Relaxed point defects in La2ZrO5 (Pnma)

Each is one defect in a periodic cell, named by the atoms that it adds and removes. Nearby atoms may have rearranged, and its site needn't be the most stable one. Unless it was free, the lattice is the bulk crystal's, which may come from another functional.

La in place of one O atom (La33O79Zr16, charge +3), loosely relaxed in r2SCAN:
128
Lattice="7.7648 -7.8136 0 7.7648 7.8136 0 0 0 16.5256" pbc="T T T"
O 6.594 -2.872 0.027
O 8.924 -0.92 0.011
O 6.558 0.977 0.001
O 14.329 0.976 0.023
O 8.924 2.873 0.011
O 6.594 4.825 0.026
O 12.412 -0.981 0.498
O 12.411 2.935 0.499
O 4.421 -0.978 0.682
O 4.422 2.932 0.681
Zr 4.826 -2.932 1.175
Zr 12.591 -2.928 1.175
Zr 4.834 0.977 1.172
Zr 12.552 0.977 1.153
La 8.659 -2.906 1.365
La 8.557 0.977 1.431
La 8.659 4.859 1.365
La 8.495 -6.837 1.468
O 3.172 -2.985 2.5
O 10.938 -2.875 2.5
O 3.13 0.978 2.471
O 10.939 0.976 2.484
O 6.068 -2.927 2.786
O 6.095 0.976 2.777
O 13.879 0.977 2.752
O 6.067 4.88 2.786
O 8.569 -4.854 2.882
O 8.564 -0.987 2.892
O 8.563 2.94 2.891
O 8.569 6.807 2.881
La 10.638 -4.85 3.911
La 2.873 -1.008 3.908
La 10.613 -0.99 3.984
La 10.612 2.942 3.983
La 6.689 -4.867 4.219
La 6.714 -0.987 4.245
La 14.454 -0.993 4.219
La 6.714 2.941 4.244
O 9.908 -2.933 5.369
O 4.675 -1.036 5.409
O 12.451 -1.034 5.416
O 4.676 2.99 5.411
O 12.451 2.987 5.415
O 9.909 4.887 5.368
O 2.33 0.977 5.549
O 10.033 0.976 5.518
O 7.035 -2.949 5.729
O 7.037 4.902 5.729
O 7.108 -6.837 5.764
O 7.04 0.977 5.778
La 4.616 0.976 6.688
La 12.417 0.976 6.804
La 4.87 -2.935 6.935
La 4.876 4.888 6.939
Zr 8.712 -6.837 7.043
Zr 8.716 -2.924 6.954
Zr 8.717 4.877 6.955
Zr 8.735 0.977 7.055
O 8.366 -0.98 7.615
O 8.366 2.934 7.615
O 8.604 -4.863 7.684
O 8.605 6.817 7.685
O 10.474 -2.806 8.151
O 10.474 4.76 8.151
O 5.053 -4.959 8.259
O 12.819 -0.9 8.26
O 10.455 0.977 8.255
O 5.137 -0.776 8.415
O 2.741 0.976 8.398
O 5.138 2.728 8.416
O 6.971 -3.022 8.698
O 6.972 4.975 8.699
O 7.183 -6.837 8.851
O 7.343 0.976 9.279
Zr 7.068 -1.113 9.385
Zr 7.068 3.065 9.386
Zr 6.743 -4.935 9.458
La 10.371 -4.68 9.46
La 2.607 -1.179 9.462
Zr 14.508 -0.924 9.46
La 10.873 -0.944 9.722
La 10.873 2.897 9.722
La 4.858 0.977 10.129
O 8.604 -1.208 10.729
O 8.604 3.161 10.73
O 8.378 -4.813 10.808
O 8.378 6.767 10.809
O 5.425 -4.972 10.989
O 13.19 -0.888 10.989
O 10.928 -3 11.066
O 3.164 -2.861 11.067
O 5.834 -0.885 11.094
O 5.833 2.838 11.094
O 10.665 0.977 11.218
La 8.472 0.976 12.016
La 8.707 -6.837 12.346
La 8.985 -2.96 12.426
La 5.053 -2.872 12.442
La 5.052 4.825 12.442
La 8.986 4.913 12.427
La 12.521 0.977 12.608
La 4.514 0.976 13.298
O 7.034 -3.012 13.645
O 6.782 0.976 13.613
O 7.034 4.965 13.644
O 6.853 -6.836 13.656
O 9.591 -5.002 13.718
O 1.828 -0.858 13.716
O 9.3 -0.92 13.793
O 9.301 2.873 13.792
O 12.269 -1.075 13.979
O 12.269 3.029 13.978
O 4.626 -1.193 14.155
O 4.626 3.146 14.156
La 7.001 -0.986 15.084
La 7.002 2.939 15.083
La 6.741 -4.875 15.203
La 14.507 -0.985 15.201
Zr 10.655 -0.959 15.338
Zr 10.655 2.912 15.338
Zr 10.664 -4.832 15.461
Zr 2.899 -1.027 15.46
O 3.449 0.977 15.631
O 11.01 0.976 15.908
O 3.047 -2.976 16.048
O 10.812 -2.884 16.048
O 8.895 -4.945 16.503
O 1.13 -0.915 16.502

La in place of one O atom (La33O79Zr16, charge +5), loosely relaxed in r2SCAN:
128
Lattice="7.7648 -7.8136 0 7.7648 7.8136 0 0 0 16.5256" pbc="T T T"
O 8.962 -0.909 0.022
O 6.563 0.977 -0.001
O 14.324 0.977 0.043
O 8.962 2.862 0.021
O 6.598 -2.869 0.052
O 6.599 4.822 0.051
O 12.41 -0.989 0.501
O 12.409 2.942 0.502
O 4.405 -0.976 0.673
O 4.406 2.929 0.672
Zr 4.816 -2.923 1.188
Zr 12.582 -2.938 1.187
Zr 4.837 0.977 1.164
Zr 12.54 0.977 1.164
La 8.692 -2.917 1.349
La 8.692 4.869 1.349
La 8.53 -6.837 1.429
La 8.527 0.977 1.46
O 3.158 -2.966 2.495
O 10.923 -2.896 2.494
O 3.142 0.976 2.488
O 10.916 0.976 2.467
O 8.565 -4.869 2.837
O 6.035 -2.934 2.806
O 6.115 0.976 2.759
O 13.854 0.976 2.767
O 6.034 4.888 2.806
O 8.566 6.822 2.836
O 8.554 -1.011 2.885
O 8.553 2.964 2.885
La 10.613 -4.855 3.929
La 2.848 -1.007 3.929
La 10.607 -0.993 3.962
La 10.606 2.944 3.964
La 6.686 -4.872 4.197
La 6.689 -0.992 4.218
La 14.453 -0.989 4.198
La 6.688 2.945 4.217
O 9.878 -2.91 5.359
O 4.658 -1.037 5.426
O 12.448 -1.021 5.412
O 4.658 2.99 5.426
O 12.448 2.974 5.413
O 9.877 4.862 5.36
O 10.005 0.976 5.502
O 2.353 0.977 5.618
O 7.008 -2.944 5.727
O 7.008 4.896 5.727
O 7.12 -6.837 5.771
O 7.006 0.977 5.771
La 4.628 0.976 6.683
La 12.399 0.976 6.798
La 4.86 -2.963 6.911
Zr 8.675 -2.889 6.929
La 12.625 -2.897 6.911
Zr 8.675 4.842 6.929
Zr 8.713 0.976 7.019
Zr 8.681 -6.837 7.058
O 8.293 -0.952 7.649
O 8.293 2.905 7.649
O 8.624 -4.837 7.653
O 8.625 6.79 7.654
O 10.448 -2.738 8.123
O 10.448 4.692 8.124
O 5.052 -4.975 8.28
O 12.816 -0.885 8.281
O 10.415 0.977 8.259
O 5.084 -0.794 8.457
O 5.083 2.747 8.456
O 2.725 0.976 8.596
O 6.963 -3.035 8.737
O 6.963 4.988 8.738
O 7.197 -6.837 8.833
La 10.347 -4.569 9.389
La 2.584 -1.291 9.39
Zr 7.037 -1.132 9.42
O 7.14 0.977 9.362
Zr 7.036 3.085 9.42
Zr 6.738 -4.952 9.475
Zr 14.503 -0.908 9.475
La 10.873 -0.92 9.733
La 10.874 2.875 9.733
La 4.829 0.976 10.074
O 8.431 -4.869 10.802
O 8.57 -1.21 10.752
O 8.569 3.164 10.752
O 8.431 6.823 10.802
O 5.448 -4.996 11.017
O 13.213 -0.863 11.016
O 10.95 -2.999 11.051
O 3.186 -2.86 11.052
O 5.749 -0.83 11.135
O 5.748 2.783 11.134
O 10.659 0.978 11.233
La 8.477 0.977 12.053
La 8.644 -6.836 12.388
La 9.021 -2.974 12.435
La 9.022 4.928 12.435
La 5.078 -2.88 12.465
La 5.076 4.833 12.465
La 12.5 0.977 12.637
La 4.594 0.977 13.352
O 9.858 -5.1 13.547
O 2.094 -0.759 13.546
O 7.079 -3.071 13.647
O 7.079 5.025 13.646
O 6.886 -6.836 13.664
O 6.779 0.976 13.654
O 9.303 -0.919 13.785
O 9.304 2.873 13.784
O 12.27 -1.093 13.964
O 12.27 3.046 13.964
O 4.738 -1.176 14.185
O 4.738 3.13 14.185
La 7.04 -1.007 15.106
La 7.041 2.96 15.105
La 6.663 -4.863 15.262
Zr 10.659 -0.955 15.337
La 14.429 -0.997 15.262
Zr 10.659 2.908 15.337
Zr 10.717 -4.841 15.437
Zr 2.952 -1.019 15.437
O 3.518 0.977 15.617
O 11.085 0.977 15.846
O 3.062 -2.967 16.01
O 10.826 -2.893 16.01
O 8.912 -4.96 16.391
O 1.148 -0.901 16.391

La in place of one O atom (La33O79Zr16, charge -1, atomic moments summing to 1 μB), loosely relaxed in r2SCAN:
128
Lattice="7.7648 -7.8136 0 7.7648 7.8136 0 0 0 16.5256" pbc="T T T"
O 6.612 -2.776 0.018
O 6.664 4.774 0.032
O 9.084 -0.999 0.067
O 6.705 0.891 0.145
O 9.052 2.893 0.06
O 12.508 -1.007 0.544
O 4.478 -0.786 0.463
O 12.494 2.974 0.541
O 4.706 2.714 0.885
Zr 12.648 0.984 1.119
Zr 4.854 -2.768 1.178
Zr 4.898 4.76 1.199
La 8.633 -6.835 1.36
La 8.718 4.898 1.438
La 8.617 -2.954 1.469
La 8.699 0.974 1.508
Zr 5.056 0.815 1.691
O 11.039 0.959 2.499
O 3.271 -2.915 2.579
O 11.035 -2.92 2.568
O 3.253 0.971 2.644
O 6.268 -3.061 2.744
O 13.983 0.981 2.718
O 6.22 4.87 2.808
O 8.636 6.868 2.844
O 8.666 -4.932 2.859
O 8.623 -1.023 2.917
O 8.7 2.98 2.913
O 6.553 1.057 2.97
La 10.679 -4.868 4.028
La 10.649 -0.998 4.01
La 10.727 2.949 3.989
La 2.89 -0.986 4.062
La 6.779 -4.911 4.216
La 14.508 -0.965 4.192
La 6.72 -1.043 4.261
La 6.897 2.991 4.376
O 12.496 -0.966 5.377
O 4.796 2.94 5.376
O 12.535 2.924 5.408
O 10.012 -2.934 5.486
O 4.719 -1.009 5.485
O 2.248 1.015 5.503
O 10.024 0.993 5.496
O 9.97 4.826 5.47
O 7.089 -6.866 5.767
O 7.097 -2.987 5.755
O 7.078 0.946 5.818
O 7.088 4.987 5.775
La 4.826 -2.951 6.924
La 12.555 -2.909 6.88
La 4.799 0.974 6.898
La 12.517 0.972 6.86
Zr 8.73 -6.833 7.068
Zr 8.723 -2.938 7.067
Zr 8.732 0.966 7.067
Zr 8.732 4.895 7.076
O 8.416 2.931 7.641
O 8.542 -4.886 7.732
O 8.465 -0.985 7.706
O 8.58 6.846 7.754
O 10.487 -2.895 8.215
O 2.737 0.988 8.217
O 10.491 4.831 8.213
O 5.014 -4.922 8.281
O 5.009 -0.979 8.313
O 12.775 -0.959 8.265
O 10.476 0.985 8.25
O 5.013 2.949 8.27
O 6.984 -2.963 8.731
O 7.002 4.918 8.739
O 7.044 -6.84 8.834
O 7 0.979 8.841
Zr 6.825 -1.007 9.372
Zr 14.519 -0.97 9.447
Zr 6.819 2.967 9.365
Zr 6.758 -4.895 9.453
La 2.843 -0.998 9.547
La 10.63 -4.856 9.564
La 10.747 -0.968 9.649
La 10.771 2.922 9.668
O 8.397 -4.827 10.733
O 8.438 -0.974 10.728
O 8.431 2.945 10.721
O 8.379 6.774 10.752
O 5.441 -4.917 11.014
O 5.589 -1.012 11.005
O 13.197 -0.94 11.003
O 5.548 2.969 10.972
O 3.031 -2.905 11.071
O 10.785 -2.937 11.087
O 2.931 0.97 11.059
O 10.708 0.98 11.152
La 4.949 0.968 12.082
La 8.684 0.985 12.24
La 8.649 -6.846 12.264
La 8.768 -2.911 12.271
La 8.808 4.872 12.302
La 4.856 -2.883 12.496
La 4.878 4.862 12.468
La 12.533 0.971 12.58
O 6.879 -2.803 13.638
O 14.531 0.962 13.634
O 6.894 4.764 13.645
O 8.884 -4.918 13.653
O 1.218 -0.947 13.699
O 6.706 1.013 13.725
O 9.344 -0.713 13.834
O 9.327 2.733 13.83
O 4.175 2.838 13.831
O 4.267 -0.799 13.853
O 12.336 -1.053 13.982
O 12.328 2.994 13.989
Zr 10.286 -4.455 15.019
La 6.776 -4.858 15.126
Zr 2.626 -1.332 15.094
La 7.271 -1.012 15.116
La 7.267 2.986 15.133
La 6.809 6.82 15.134
La 4.71 1.052 15.305
Zr 10.793 -1.048 15.382
Zr 10.781 2.98 15.381
O 11.13 0.975 15.897
O 11.104 -2.952 16.167
O 3.194 -2.972 16.264
O 8.848 -4.802 16.451
O 1.117 -1.007 16.463
O 14.429 0.983 16.513

La in place of one O atom (La33O79Zr16, charge -3, atomic moments summing to 0.9 μB), loosely relaxed in r2SCAN:
128
Lattice="7.7648 -7.8136 0 7.7648 7.8136 0 0 0 16.5256" pbc="T T T"
O 6.616 -2.75 0.029
O 6.589 4.674 0.047
O 9.067 -0.948 0.066
O 9.053 2.906 0.055
O 6.679 0.986 0.167
O 4.381 2.652 0.289
O 4.429 -0.741 0.381
O 12.501 -0.993 0.493
O 12.51 2.986 0.506
Zr 12.637 0.975 1.095
Zr 4.839 -2.696 1.161
Zr 4.845 4.535 1.224
La 8.669 -6.836 1.351
La 8.676 -2.941 1.452
La 8.694 0.983 1.52
La 8.639 4.895 1.457
Zr 5.058 1.05 1.72
O 11.029 0.988 2.497
O 3.268 -2.922 2.577
O 11.016 -2.924 2.593
O 3.227 0.968 2.613
O 13.959 0.979 2.725
O 8.665 -4.926 2.849
O 6.26 -3.012 2.754
O 6.299 5.031 2.764
O 8.663 -1.026 2.928
O 8.651 2.984 2.921
O 8.675 6.888 2.853
O 6.581 0.962 2.973
La 2.939 -0.985 4.03
La 10.696 -0.996 3.999
La 2.947 2.941 4.029
La 10.675 2.958 4.006
La 6.754 -4.899 4.173
La 14.535 -0.946 4.191
La 6.707 3.026 4.211
La 6.748 -1.051 4.258
O 12.522 -0.96 5.403
O 12.515 2.929 5.397
O 10.02 -2.879 5.493
O 4.751 -1.001 5.484
O 2.272 0.959 5.511
O 10.045 0.984 5.503
O 4.74 2.955 5.502
O 10.005 4.858 5.483
O 7.102 -6.815 5.776
O 7.104 -3.01 5.759
O 7.075 0.967 5.83
O 7.092 4.973 5.77
La 4.823 -2.947 6.913
La 12.584 -2.905 6.913
La 4.823 0.978 6.922
La 12.529 0.98 6.864
Zr 8.726 0.98 7.048
Zr 8.737 -2.93 7.058
Zr 0.981 0.978 7.062
Zr 8.724 4.89 7.057
O 8.588 -4.883 7.745
O 8.451 -0.978 7.688
O 8.449 2.935 7.692
O 8.578 6.842 7.743
O 10.496 -2.883 8.22
O 2.747 0.978 8.222
O 10.485 0.979 8.248
O 10.495 4.839 8.214
O 5.026 -4.912 8.281
O 5.019 -0.996 8.319
O 12.79 -0.94 8.283
O 5.019 2.951 8.323
O 7.005 -2.971 8.744
O 7.005 4.927 8.75
O 7.059 -6.834 8.841
O 6.997 0.977 8.865
Zr 6.839 -1.016 9.381
Zr 6.837 2.97 9.382
Zr 6.771 -4.899 9.474
Zr 14.532 -0.957 9.476
La 10.605 -4.859 9.557
La 2.839 -0.999 9.555
La 10.766 -0.963 9.655
La 10.764 2.918 9.655
O 8.455 -0.986 10.724
O 8.454 2.936 10.725
O 8.397 -4.838 10.768
O 8.397 6.794 10.764
O 5.441 -4.917 11.013
O 5.591 -1.023 11.004
O 13.205 -0.942 11.016
O 2.944 0.976 11.05
O 5.594 2.974 11.008
O 3.019 -2.915 11.066
O 10.792 -2.946 11.06
O 10.737 0.978 11.147
La 4.956 0.98 12.054
La 8.707 0.969 12.233
La 8.823 -2.907 12.336
La 8.796 4.86 12.318
La 8.731 -6.834 12.369
La 4.846 -2.892 12.496
La 4.833 4.833 12.512
La 12.566 0.973 12.576
O 6.886 -2.802 13.643
O 6.792 -6.836 13.651
O 8.951 -4.875 13.726
O 1.155 -0.989 13.714
O 6.728 0.961 13.693
O 6.873 4.752 13.654
O 4.182 -0.873 13.787
O 9.33 -0.736 13.819
O 9.32 2.696 13.813
O 4.209 2.774 13.79
O 12.346 -1.034 13.99
O 12.341 2.991 13.984
Zr 10.392 -4.515 15.121
Zr 2.58 -1.36 15.099
La 7.297 -1.022 15.119
La 7.266 2.965 15.122
La 6.797 -4.847 15.154
La 4.725 0.931 15.238
La 6.766 6.795 15.171
Zr 10.808 -1.077 15.408
Zr 10.781 3 15.379
O 11.114 0.985 15.89
O 3.206 -2.965 16.277
O 10.972 -2.914 16.335
O 8.852 -4.811 16.47
O 1.068 -1.057 16.471
O 14.44 0.984 16.518

La in place of one O atom (La33O79Zr16, charge +2, atomic moments summing to 0.5 μB), loosely relaxed in r2SCAN:
128
Lattice="7.7648 -7.8136 0 7.7648 7.8136 0 0 0 16.5256" pbc="T T T"
O 8.935 -0.911 0.014
O 6.554 0.978 0.003
O 14.333 0.968 0.03
O 8.936 2.86 0.014
O 6.599 4.823 0.031
O 6.598 -2.873 0.054
O 12.412 -0.986 0.503
O 12.414 2.93 0.5
O 4.418 -0.98 0.697
O 4.422 2.933 0.681
Zr 12.55 0.97 1.149
Zr 4.822 -2.934 1.176
Zr 12.592 -2.932 1.175
Zr 4.83 0.982 1.167
La 8.691 -2.912 1.345
La 8.54 0.978 1.436
La 8.679 4.857 1.352
La 8.508 -6.841 1.459
O 3.166 -2.993 2.509
O 10.939 -2.88 2.504
O 3.134 0.978 2.482
O 10.933 0.982 2.475
O 6.037 -2.93 2.806
O 6.104 0.985 2.77
O 13.871 0.972 2.752
O 6.056 4.879 2.799
O 8.565 -4.856 2.873
O 8.562 -0.994 2.884
O 8.56 2.942 2.895
O 8.57 6.806 2.876
La 10.623 -4.845 3.928
La 2.868 -1.013 3.917
La 10.61 -0.989 3.988
La 10.604 2.938 3.994
La 6.685 -4.863 4.21
La 6.708 -0.993 4.23
La 14.455 -0.99 4.218
La 6.714 2.943 4.25
O 9.915 -2.914 5.362
O 4.673 -1.035 5.419
O 12.456 -1.011 5.413
O 4.673 2.975 5.408
O 12.45 2.98 5.42
O 9.881 4.885 5.364
O 2.331 0.967 5.546
O 10.006 0.963 5.519
O 7.05 -2.937 5.687
O 7.025 4.903 5.731
O 7.112 -6.83 5.761
O 7.028 0.965 5.788
La 4.623 0.97 6.686
La 12.441 0.988 6.828
La 4.893 -2.94 6.943
La 4.869 4.897 6.936
Zr 8.714 -6.827 7.049
Zr 8.706 -2.904 6.967
Zr 8.704 4.876 6.969
Zr 8.726 0.957 7.072
O 8.349 2.921 7.616
O 8.671 -4.86 7.65
O 8.36 -0.973 7.675
O 8.598 6.824 7.687
O 10.479 -2.789 8.145
O 10.464 4.756 8.142
O 5.047 -4.933 8.282
O 12.822 -0.899 8.256
O 10.46 0.986 8.252
O 2.761 0.965 8.38
O 5.142 2.761 8.38
O 7.003 -3.044 8.53
O 5.123 -0.839 8.471
O 6.984 4.989 8.699
O 7.163 -6.8 8.856
La 10.4 -4.682 9.444
O 7.3 0.966 9.361
Zr 7.065 3.07 9.386
Zr 6.732 -4.862 9.511
La 2.607 -1.183 9.462
Zr 7.021 -1.213 9.474
Zr 14.511 -0.896 9.462
La 10.869 -0.937 9.727
La 10.871 2.89 9.735
La 4.854 0.999 10.096
O 8.635 -1.169 10.727
O 8.6 3.176 10.727
O 8.429 -4.896 10.781
O 8.379 6.774 10.808
O 5.374 -5.06 11.004
O 13.183 -0.884 10.988
O 10.913 -2.996 11.055
O 3.183 -2.856 11.054
O 5.814 2.877 11.079
O 5.82 -0.712 11.219
O 10.638 0.978 11.227
La 8.418 0.969 11.952
La 8.713 -6.837 12.341
La 8.909 -2.973 12.353
La 5.12 -2.866 12.366
La 5.029 4.82 12.443
La 9.007 4.919 12.431
La 12.5 0.98 12.618
La 4.548 0.943 13.286
O 6.811 0.987 13.636
O 7.036 4.971 13.632
O 6.848 -6.842 13.66
O 9.589 -5.001 13.703
O 7.039 -3.022 13.7
O 1.844 -0.86 13.714
O 9.292 -0.957 13.79
O 9.306 2.911 13.802
O 12.276 -1.094 13.983
O 12.279 3.034 13.981
O 4.646 -1.198 14.173
O 4.638 3.129 14.155
La 7.016 -0.998 15.083
La 7.018 2.943 15.071
La 6.73 -4.875 15.205
La 14.504 -0.987 15.195
Zr 10.647 -0.972 15.314
Zr 10.668 2.917 15.326
Zr 10.666 -4.836 15.429
Zr 2.916 -1.032 15.45
O 3.443 0.974 15.647
O 11.039 0.97 15.857
O 3.046 -2.977 16.073
O 10.808 -2.892 16.056
O 8.901 -4.953 16.495
O 1.136 -0.92 16.495

La in place of one O atom (La33O79Zr16, charge +4, atomic moments summing to 0.4 μB), loosely relaxed in r2SCAN:
128
Lattice="7.7648 -7.8136 0 7.7648 7.8136 0 0 0 16.5256" pbc="T T T"
O 6.597 -2.873 0.035
O 8.939 -0.918 0.016
O 14.327 0.977 0.026
O 8.939 2.872 0.016
O 6.597 4.827 0.034
O 12.414 -0.984 0.494
O 12.414 2.937 0.495
O 4.42 -0.978 0.677
O 4.42 2.932 0.676
Zr 4.822 -2.929 1.18
Zr 12.587 -2.931 1.179
Zr 4.838 0.976 1.168
Zr 12.548 0.977 1.155
La 8.67 -2.911 1.362
La 8.547 0.977 1.441
La 8.671 4.865 1.361
La 8.503 -6.837 1.457
O 3.169 -2.978 2.5
O 10.934 -2.882 2.5
O 3.136 0.976 2.474
O 10.934 0.976 2.478
O 6.06 -2.931 2.791
O 6.108 0.977 2.767
O 13.875 0.977 2.752
O 6.06 4.884 2.791
O 8.567 -4.86 2.867
O 8.562 -0.995 2.888
O 8.562 2.948 2.888
O 8.567 6.813 2.867
La 10.628 -4.852 3.913
La 2.863 -1.009 3.914
La 10.613 -0.99 3.975
La 10.612 2.943 3.975
La 6.687 -4.871 4.21
La 6.705 -0.988 4.23
La 14.452 -0.988 4.21
La 6.704 2.943 4.229
O 9.902 -2.922 5.369
O 4.669 -1.036 5.413
O 12.45 -1.028 5.416
O 4.669 2.989 5.413
O 12.451 2.982 5.416
O 9.901 4.875 5.369
O 10.027 0.976 5.515
O 2.337 0.977 5.57
O 7.023 -2.945 5.728
O 7.023 4.899 5.728
O 7.114 -6.837 5.763
O 7.031 0.977 5.775
La 4.616 0.977 6.672
La 12.411 0.977 6.805
La 4.865 -2.946 6.923
Zr 8.697 -2.91 6.942
La 12.63 -2.915 6.923
Zr 8.697 4.863 6.942
Zr 8.702 -6.837 7.044
Zr 8.731 0.977 7.038
O 8.345 -0.969 7.632
O 8.345 2.922 7.633
O 8.611 -4.853 7.67
O 8.611 6.807 7.671
O 10.463 -2.792 8.147
O 10.463 4.745 8.148
O 5.047 -4.96 8.268
O 12.812 -0.9 8.268
O 10.44 0.977 8.263
O 5.124 -0.784 8.427
O 5.123 2.738 8.427
O 2.741 0.976 8.456
O 6.971 -3.031 8.719
O 6.971 4.984 8.719
O 7.176 -6.837 8.835
O 7.245 0.977 9.324
La 10.35 -4.636 9.433
La 2.585 -1.224 9.434
Zr 7.061 -1.125 9.403
Zr 7.061 3.078 9.403
Zr 6.735 -4.944 9.466
Zr 14.5 -0.916 9.466
La 10.873 -0.936 9.73
La 10.873 2.89 9.73
La 4.857 0.976 10.07
O 8.597 -1.203 10.741
O 8.597 3.155 10.74
O 8.4 -4.847 10.802
O 8.4 6.8 10.802
O 5.428 -4.975 11.001
O 13.192 -0.886 11.001
O 10.93 -3.012 11.067
O 3.165 -2.849 11.067
O 5.806 -0.854 11.109
O 5.805 2.807 11.109
O 10.663 0.977 11.226
La 8.472 0.977 12.026
La 8.693 -6.837 12.375
La 8.988 -2.964 12.43
La 8.988 4.917 12.429
La 5.054 -2.874 12.459
La 5.053 4.828 12.458
La 12.514 0.977 12.619
La 4.562 0.977 13.335
O 6.875 -6.836 13.649
O 7.043 -3.033 13.648
O 6.782 0.977 13.635
O 7.043 4.986 13.647
O 9.684 -5.028 13.656
O 1.919 -0.833 13.655
O 9.298 -0.93 13.792
O 9.3 2.883 13.791
O 12.271 -1.077 13.972
O 12.271 3.031 13.972
O 4.67 -1.181 14.166
O 4.67 3.135 14.167
La 7.021 -0.998 15.096
La 7.023 2.952 15.095
La 6.708 -4.87 15.228
La 14.474 -0.99 15.227
Zr 10.656 -0.958 15.338
Zr 10.656 2.911 15.338
Zr 10.683 -4.834 15.454
Zr 2.918 -1.026 15.454
O 3.48 0.977 15.614
O 11.035 0.977 15.884
O 3.057 -2.974 16.036
O 10.822 -2.887 16.037
O 8.902 -4.95 16.466
O 1.137 -0.91 16.466
O 6.563 0.977 16.524

La in place of one O atom (La33O79Zr16, charge -2, atomic moments summing to 0.4 μB), loosely relaxed in r2SCAN:
128
Lattice="7.7648 -7.8136 0 7.7648 7.8136 0 0 0 16.5256" pbc="T T T"
O 6.579 -2.734 0.036
O 6.667 4.767 0.032
O 9.074 -0.989 0.061
O 9.066 2.886 0.068
O 6.688 0.895 0.15
O 4.392 -0.713 0.316
O 12.51 -1.018 0.517
O 12.489 2.945 0.499
O 4.661 2.703 0.77
Zr 12.639 0.984 1.104
Zr 4.852 -2.616 1.235
Zr 4.879 4.733 1.164
La 8.641 -6.837 1.357
La 8.731 4.891 1.438
La 8.594 -2.946 1.469
La 8.685 0.965 1.516
Zr 5.061 0.767 1.705
O 11.03 0.949 2.494
O 3.247 -2.941 2.59
O 11.029 -2.93 2.558
O 3.27 0.995 2.641
O 13.969 0.981 2.722
O 6.302 -3.131 2.758
O 6.199 4.838 2.8
O 8.646 6.866 2.842
O 8.68 -4.942 2.858
O 8.613 -1.02 2.919
O 8.702 2.967 2.921
O 6.527 1.072 2.987
La 10.688 -4.865 4.029
La 2.933 -0.996 4.038
La 10.643 -1.005 4.004
La 10.742 2.943 3.98
La 6.793 -4.926 4.221
La 6.684 -1.073 4.213
La 14.497 -0.977 4.165
La 6.902 2.984 4.387
O 12.493 -0.976 5.377
O 4.8 2.944 5.385
O 12.541 2.91 5.411
O 10.013 -2.937 5.485
O 4.718 -1.013 5.506
O 2.267 1.026 5.507
O 10.031 0.981 5.498
O 9.99 4.806 5.476
O 7.1 -6.899 5.769
O 7.094 -3.005 5.768
O 7.076 0.95 5.832
O 7.097 4.995 5.769
La 4.829 -2.962 6.92
La 12.566 -2.913 6.887
La 4.805 0.971 6.901
La 12.526 0.969 6.86
Zr 8.72 -2.942 7.064
Zr 0.975 0.976 7.065
Zr 8.733 0.961 7.062
Zr 8.742 4.891 7.068
O 8.413 2.93 7.637
O 8.552 -4.891 7.735
O 8.468 -0.99 7.716
O 8.597 6.841 7.759
O 10.493 -2.898 8.215
O 2.745 0.982 8.219
O 10.483 0.982 8.25
O 10.495 4.829 8.218
O 5.021 -4.928 8.283
O 5.014 -0.988 8.32
O 12.781 -0.962 8.266
O 5.018 2.95 8.275
O 6.99 -2.968 8.74
O 7.007 4.921 8.741
O 7.053 -6.844 8.839
O 7.001 0.977 8.857
Zr 6.829 -1.01 9.378
Zr 6.825 2.968 9.37
Zr 6.763 -4.902 9.465
La 2.837 -0.996 9.55
Zr 14.524 -0.968 9.46
La 10.628 -4.866 9.565
La 10.751 -0.967 9.65
La 10.781 2.919 9.667
O 8.4 -4.836 10.741
O 8.444 -0.972 10.729
O 8.44 2.948 10.719
O 8.381 6.781 10.766
O 5.439 -4.91 11.017
O 5.592 -1.016 11.012
O 13.198 -0.942 11.006
O 5.553 2.975 10.978
O 3.027 -2.904 11.063
O 10.774 -2.939 11.079
O 2.935 0.968 11.06
O 10.722 0.979 11.148
La 4.948 0.965 12.073
La 8.696 0.994 12.236
La 8.683 -6.847 12.31
La 8.756 -2.903 12.278
La 8.821 4.872 12.323
La 4.833 -2.87 12.51
La 4.859 4.861 12.475
La 12.543 0.977 12.583
O 6.861 -2.795 13.646
O 14.539 0.962 13.643
O 6.892 4.764 13.639
O 8.861 -4.892 13.664
O 1.227 -0.963 13.722
O 6.714 1.033 13.713
O 4.262 -0.767 13.836
O 9.331 -0.718 13.817
O 9.333 2.73 13.822
O 4.154 2.855 13.814
O 12.336 -1.045 13.976
O 12.334 2.996 13.991
Zr 10.265 -4.461 15.029
Zr 2.657 -1.317 15.126
La 7.262 -1.01 15.119
La 7.302 3 15.129
La 6.817 6.814 15.145
La 6.749 -4.844 15.154
La 4.717 1.098 15.267
Zr 10.779 -1.039 15.37
Zr 10.808 3.018 15.412
O 11.122 0.971 15.881
O 11.073 -2.94 16.156
O 3.186 -2.951 16.333
O 8.826 -4.79 16.458
O 1.117 -1.013 16.469
O 14.438 0.978 16.516
